Relaxed surfaces of Nb5WOs2 (P3121)

Miller indices refer to the conventional cell with roughly a = 7.2 Å, c = 8.9 Å. A slab's termination, or an adsorbate's site, needn't be the most stable one. Unless it was free, the lattice is the bulk crystal's, which may come from another functional.

A (20-21) slab (60 Nb, 24 Os and 12 W atoms), relaxed in r2SCAN with the first 36 atoms held:
96
Lattice="7.2401 0 0 3.6201 18.8124 0 0 0 26.3689" pbc="T T F"
Os 6.043 9.775 11.07
Nb 7.836 4.183 11.328
Nb 8.748 8.892 11.335
W 5.13 18.291 11.333
Os 9.67 17.415 11.558
Nb 6.936 7.138 11.838
W 7.841 11.846 11.828
Nb 6.936 16.553 11.819
Os 2.43 6.276 12.098
Nb 4.216 0.696 12.328
W 5.13 5.4 12.323
Nb 8.748 14.799 12.322
Os 6.043 13.916 12.586
Nb 3.329 3.659 12.816
Nb 4.227 8.356 12.81
Nb 3.308 13.059 12.831
Os 6.007 2.798 13.067
Nb 1.505 1.911 13.302
Nb 5.126 11.329 13.311
Nb 4.244 16.026 13.306
Os 2.387 10.442 13.545
Nb 6.928 0.181 13.782
Nb 7.847 4.884 13.802
Nb 6.949 9.581 13.796
Os 6.043 18.136 14.026
W 1.51 7.84 14.289
Nb 7.836 12.544 14.284
Nb 8.748 17.254 14.29
Os 6.05 6.964 14.514
W 4.22 1.395 14.784
Nb 3.316 6.102 14.774
Nb 6.936 15.5 14.794
Os 9.67 14.637 15.054
Nb 5.128 4.348 15.278
Nb 4.216 9.057 15.284
W 5.13 13.761 15.279
Nb 5.769 3.901 7.603
Nb 7.802 17.909 7.557
Nb 8.587 13.705 7.741
Os 5.995 12.443 7.931
Nb 4.135 7.119 7.952
Nb 3.212 11.694 7.957
Nb 3.367 2.371 8.051
Os 5.926 1.387 8.282
Nb 4.383 14.568 8.336
Nb 1.525 0.598 8.454
W 4.983 9.984 8.602
Os 2.456 9.05 8.753
W 0.698 3.402 8.911
Nb 6.908 8.242 8.879
Nb 3.393 17.631 8.91
Os 6.072 16.714 9.138
Nb 7.806 11.085 9.2
Nb 1.441 6.445 9.364
W 8.801 15.918 9.425
Os 6.019 5.568 9.54
Nb 3.324 4.743 9.832
Nb 7.856 18.805 9.844
Nb 6.957 14.158 9.91
Os 9.619 13.212 10.094
Nb 5.124 2.993 10.413
Nb 4.234 7.648 10.354
Nb 5.137 12.381 10.374
Os 2.417 2.067 10.639
Nb 4.207 15.285 10.79
Nb 6.961 1.229 10.866
Nb 3.272 10.67 10.888
Os 2.436 3.483 15.499
Nb 6.898 2.573 15.715
Nb 3.298 12.018 15.753
Nb 4.273 16.752 15.794
Os 6.018 11.181 15.993
Nb 1.55 0.844 16.24
Nb 7.841 5.585 16.246
Nb 8.718 10.206 16.242
Os 9.641 18.81 16.539
Nb 6.874 8.45 16.723
Nb 7.062 17.943 16.802
Os 2.386 7.654 17.008
Nb 7.871 13.294 16.978
W 8.82 16.147 17.067
Nb 5.046 6.749 17.237
Nb 4.178 2.173 17.375
Os 6.055 15.368 17.354
W 4.101 9.806 17.639
Nb 3.234 4.968 17.72
Nb 3.406 14.42 17.663
Os 6.052 4.175 17.862
W 1.301 3.263 17.989
Os 2.412 11.795 18.199
Nb 5.198 12.674 18.153
Nb 4.369 17.404 18.223
Nb 6.954 10.776 18.413
Nb 6.754 1.418 18.537
Nb 7.782 6.157 18.626
Os 2.145 0.918 18.677

A (11-22) slab (60 Nb, 24 Os and 12 W atoms), relaxed in r2SCAN with the first 36 atoms held:
96
Lattice="11.4485 0 0 0 12.5403 0 0 0 25.536" pbc="T T F"
Nb 5.918 4.692 10.659
Nb 5.917 7.848 10.658
W 3.625 2.615 11.129
Nb 3.621 5.751 11.123
Os 2.465 0.025 11.362
Nb 5.33 0 11.378
W 11.069 0 11.359
Os 8.208 6.245 11.377
Nb 1.343 6.811 11.587
Nb 1.33 9.931 11.604
Nb 10.491 4.7 12.056
Nb 10.502 7.84 12.065
Nb 0.768 2.082 12.29
Nb 6.48 2.089 12.294
Os 9.358 2.086 12.268
Os 3.625 8.381 12.317
Nb 8.198 8.88 12.538
Nb 8.212 12 12.522
Nb 5.922 6.789 13.001
W 5.915 9.925 12.998
Nb 1.912 4.182 13.238
Os 4.751 4.159 13.236
Nb 7.639 4.188 13.226
Os 10.521 10.454 13.218
Nb 3.627 1.578 13.462
Nb 3.629 10.962 13.463
W 1.336 8.885 13.933
Nb 1.331 12.021 13.927
Os 0.176 6.295 14.166
Nb 3.041 6.27 14.182
W 8.78 6.27 14.163
Os 5.919 12.516 14.181
Nb 10.502 0.541 14.391
Nb 10.489 3.66 14.408
Nb 8.213 1.57 14.869
Nb 8.202 10.971 14.86
Nb 10.492 6.817 7.47
Nb 0.513 4.081 7.708
Nb 6.464 3.927 7.768
Os 9.321 4.275 7.839
W 10.641 9.842 7.82
Nb 8.489 1.646 7.866
Os 3.808 10.492 7.936
Nb 8.25 10.887 7.949
W 5.849 8.925 8.406
Nb 6.039 12.031 8.43
Nb 7.511 6.121 8.56
Nb 3.592 3.783 8.749
W 1.789 6.084 8.674
Os 4.742 6.294 8.664
Os 10.448 12.471 8.728
Nb 3.724 0.566 8.874
Nb 1.414 11.032 9.095
Nb 1.384 1.524 9.293
Os 0.225 8.344 9.443
Nb 2.976 8.269 9.407
Nb 8.672 8.296 9.368
Os 5.932 2.132 9.482
Nb 10.476 5.773 9.741
Nb 10.549 2.578 9.767
Nb 8.225 0.564 10.18
W 8.23 3.639 10.215
Os 1.364 4.155 10.418
Nb 4.181 10.419 10.43
Os 7.062 10.448 10.456
Nb 9.911 10.423 10.474
Os 1.341 2.109 15.114
Nb 4.197 8.405 15.058
Os 7.053 8.361 15.06
Nb 9.923 8.388 15.104
Nb 5.881 2.63 15.32
Nb 5.902 5.702 15.337
Nb 3.632 0.47 15.803
W 3.566 3.701 15.781
Os 2.473 10.45 16.043
Os 8.184 4.159 16.063
Nb 5.447 10.511 16.125
Nb 11.13 10.542 16.08
Nb 1.279 4.757 16.241
Nb 1.264 7.789 16.372
W 10.563 2.467 16.685
Nb 10.348 5.726 16.664
Os 3.651 6.311 16.826
Os 9.35 0.08 16.879
W 6.626 0.179 16.878
Nb 0.841 0.111 16.988
Nb 8.033 6.82 17.079
Nb 8.275 9.983 17.25
Nb 5.777 7.909 17.541
Nb 5.609 4.584 17.647
Os 10.374 8.306 17.575
Os 4.881 1.944 17.71
Nb 2.166 2.291 17.718
Nb 7.76 2.325 17.785
Nb 3.347 9.031 17.865
Nb 3.961 12.1 18.119

A (10-13) slab (60 Nb, 24 Os and 12 W atoms), relaxed in r2SCAN with the first 36 atoms held:
96
Lattice="7.2401 0 0 3.6201 20.7962 0 0 0 25.4725" pbc="T T F"
Os 2.43 12.303 10.93
Nb 6.928 17.505 10.943
W 5.13 7.088 10.951
Nb 4.244 10.084 11.173
Nb 6.928 2.662 11.404
Os 2.43 7.864 11.416
W 5.13 13.079 11.395
Nb 7.847 5.674 11.626
Os 2.423 3.439 11.841
Nb 6.936 8.656 11.845
Nb 8.746 19.063 11.834
Nb 4.216 1.268 12.06
Nb 5.128 4.248 12.282
Nb 3.329 14.655 12.285
Os 6.007 19.853 12.3
W 4.22 17.646 12.51
Nb 8.748 10.248 12.738
Os 6.007 15.439 12.72
Nb 10.569 20.637 12.735
Nb 7.836 13.228 12.96
Nb 3.316 5.84 13.175
Os 6.043 11.057 13.179
Nb 8.746 16.229 13.186
Nb 4.227 8.822 13.394
W 1.51 1.416 13.625
Os 6.05 6.632 13.604
Nb 3.308 11.833 13.616
Nb 7.864 4.412 13.847
Os 6.05 2.193 14.09
W 1.51 7.408 14.069
Nb 6.928 17.787 14.078
Nb 4.227 0.003 14.3
Nb 3.316 2.984 14.519
Nb 5.126 13.391 14.508
Os 9.664 18.564 14.515
Nb 4.216 16.392 14.734
Nb 4.807 0.656 7.58
Nb 4.031 3.744 7.672
Nb 3.57 17.19 7.929
Os 2.405 1.706 8.017
Nb 5.43 6.5 8.037
Nb 4.334 20.412 7.972
Nb 6.758 2.276 8.275
Nb 7.836 16.1 8.361
Os 6.017 18.09 8.476
W 8.615 12.675 8.672
Nb 3.506 8.239 8.782
W 8.941 18.668 8.827
Nb 4.352 11.475 8.894
Os 6.086 13.559 8.987
Nb 1.373 3.868 9.202
Nb 3.214 14.343 9.18
Os 5.993 9.071 9.326
Nb 7.86 7.082 9.364
Os 5.984 4.723 9.621
Nb 8.889 9.86 9.606
Nb 6.998 20.27 9.609
W 4.222 2.569 9.852
Nb 3.28 5.516 10.004
Nb 5.104 15.893 10.049
Os 6.013 0.346 10.067
Nb 4.221 18.972 10.28
Nb 1.515 1.096 10.518
Nb 6.928 11.44 10.477
Os 9.683 16.728 10.517
Nb 7.842 14.605 10.668
Nb 6.953 8.994 14.962
Os 9.629 14.167 14.96
Nb 5.121 19.417 14.985
W 7.85 11.898 15.208
Nb 5.205 4.592 15.4
Os 2.402 9.753 15.406
Nb 6.96 15.033 15.419
Nb 4.265 7.512 15.573
Nb 6.817 0.189 15.872
Os 2.452 5.351 15.877
Nb 5.06 10.619 15.868
Os 2.44 1.005 16.133
Nb 0.596 3.016 16.198
W 8.891 16.608 16.2
Nb 7.122 6.199 16.308
Os 6.013 17.264 16.532
W 4.927 1.814 16.589
Nb 7.805 19.417 16.584
Nb 3.136 12.2 16.732
Os 6.101 12.827 16.953
Nb 4.24 14.948 17.019
Nb 3.459 18.142 17.057
Nb 1.715 7.811 17.169
Nb 3.202 3.551 17.542
Os 6.044 8.363 17.457
Nb 7.721 10.555 17.458
Nb 8.477 13.858 17.45
W 4.45 6.318 17.719
Os 5.714 3.99 17.784
Nb 3.636 9.345 17.942

A (11-20) slab (45 Nb, 18 Os and 9 W atoms), relaxed in r2SCAN with the first 24 atoms held:
72
Lattice="8.8684 0 0 0 12.5403 0 0 0 24.7534" pbc="T T F"
Nb 7.39 0 11.039
Nb 8.861 2.089 11.021
Nb 1.479 4.188 11.01
W 2.956 6.27 11.015
Nb 4.433 8.352 11.01
Nb 5.919 10.452 11.021
Nb 2.963 1.57 11.92
W 5.912 2.615 11.924
Nb 5.905 5.751 11.922
Nb 0.007 6.789 11.922
W 0 9.925 11.924
Nb 2.949 10.971 11.92
Os 5.161 0.025 12.838
Os 3.707 4.184 12.801
Os 8.117 4.159 12.844
Os 2.205 8.357 12.801
Os 6.663 8.381 12.844
Os 0.751 12.516 12.838
Nb 7.389 1.578 13.73
Nb 1.477 2.61 13.743
Nb 1.478 5.729 13.722
Nb 4.434 6.811 13.722
Nb 4.435 9.931 13.743
Nb 7.391 10.962 13.73
Nb 4.421 2.055 7.532
Nb 1.491 10.485 7.532
Nb 5.901 4.183 7.612
Nb 7.39 6.27 7.554
Nb 0.011 8.357 7.612
W 2.956 0 7.81
Nb 8.794 0.623 8.298
Nb 2.83 4.759 8.288
Nb 3.083 7.782 8.288
Nb 5.986 11.917 8.298
W 0.003 3.633 8.458
W 5.909 8.908 8.458
Os 6.687 2.066 9.137
Os 2.146 2.178 9.095
Os 0.784 6.205 9.143
Os 5.128 6.335 9.143
Os 3.766 10.363 9.095
Os 8.094 10.474 9.137
Nb 4.475 0.525 10.125
Nb 4.415 3.676 10.117
Nb 1.498 8.865 10.117
Nb 1.437 12.015 10.125
Nb 7.384 4.688 10.151
Nb 7.397 7.853 10.151
W 2.956 0 14.57
Nb 4.432 2.086 14.558
Nb 5.906 4.187 14.568
Nb 7.39 6.27 14.585
Nb 0.006 8.353 14.568
Nb 1.481 10.455 14.558
W 8.81 3.692 15.529
W 5.971 8.848 15.529
Nb 0.058 0.496 15.605
Nb 2.962 4.67 15.604
Nb 2.951 7.87 15.604
Nb 5.854 12.044 15.605
Os 2.319 2.004 16.259
Os 6.544 2.212 16.303
Os 5.328 6.193 16.328
Os 0.584 6.347 16.328
Os 8.237 10.328 16.303
Os 3.593 10.536 16.259
Nb 4.27 0.655 17.241
Nb 4.604 3.581 17.241
Nb 7.33 4.772 17.235
Nb 7.451 7.768 17.235
Nb 1.308 8.96 17.241
Nb 1.642 11.885 17.241
